Tetragonal NaLiRaSnTe4 from first principles

NaLiRaSnTe4 was derived from Li2RaSnSe4 (I-42m; itself a constructed crystal) by replacing 50% of the Li by Na in an ordered pattern, then replacing Se by Te.

Method
VASP relaxed the cell in HSE06, with PBE PAW potentials (Li_sv, Na_pv, Sn_d, Te_GW, Ra_sv), a 520 eV cutoff, Gaussian smearing of 0.02 eV, 25% exact exchange screened at 0.2 1/Å, and energies, forces and stresses corrected to twice the k-points along each axis by r2SCAN's change. A copy was also relaxed with r2SCAN (VASP).

Computing times, on virtual CPUs of a shared Intel Xeon server
Method | k-points | One run
HSE06 (VASP) | 2×2×2 | 7.5 min on 1 CPU
r2SCAN (VASP) | 5×5×5 | 4.6 min on 2 CPUs
mBJ (VASP) | 5×5×5 | 5.3 min on 1 CPU
TASK (VASP) | 5×5×5 | 25 min on 1 CPU
M06-2X (VASP) | 3×3×3 | 3.8 min on 8 CPUs
One run is the wall time to compute the 8-atom cell from scratch, at fixed geometry with those k-points, plus any analysis of its bands, orbitals and charges, which differs between methods. Semilocal runs correct the energies, forces and stresses of HSE06 (VASP) for a coarse k-mesh, and a single run's time leaves them out.

Spin-orbit coupling is left out of the properties listed below, though the crystal holds Ra and Te. Optical values are for the mean permittivity over polarisations, from direct transitions, broadened by 0.1 eV or more, and lack excitons, local fields and phonons. They have a k-mesh of their own (8×8×8), which can leave them a few per cent off. For HSE06 they come from its own bands, often on a coarser mesh. The onset of absorption is not the band gap. In tests on known crystals, it was typically 23% too low in PBEsol and 8% too low in r2SCAN, but 9% too high with the hybrid HSE06. The HSE06 k-mesh is coarse, which can put its gap about 0.1 eV off.

Structure
The crystal is tetragonal (I-4). Its primitive cell in extended XYZ format, in Å:
8
Lattice="3.9876 -3.9876 4.5546 -3.9876 3.9876 4.5546 -3.9876 -3.9876 -4.5546" pbc="T T T"
Na 0 -3.988 2.277
Li -3.988 0 2.277
Te -1.714 -1.476 2.994
Te -5.464 -2.274 1.561
Te -2.274 -2.511 -1.561
Te 1.476 -1.714 6.115
Sn 0 0 4.555
Ra 0 0 0

Stability
At 0 K, the machine-learned potential PET-MAD-S 1.6 finds no imaginary vibration in a supercell of 64 atoms.

Properties
Band gap (eV): HSE06 gives 1.71, r2SCAN gives 1.25
Formation energy (eV/atom): HSE06 gives −1.021, r2SCAN gives −1.066
Volume per atom (Å³): HSE06 gives 36.21, r2SCAN gives 36.47
Onset of strong absorption (10 per μm), in eV: HSE06 gives 2.76, r2SCAN gives 2.28

In HSE06 the gap is direct; the valence edge is mainly Te p; the conduction edge is mainly Te p and Sn s. M06-2X typically makes a semiconductor's gap 2.3 eV too wide. The hybrid M06-2X in the program VASP disagrees on the band gap, giving 4.04 eV.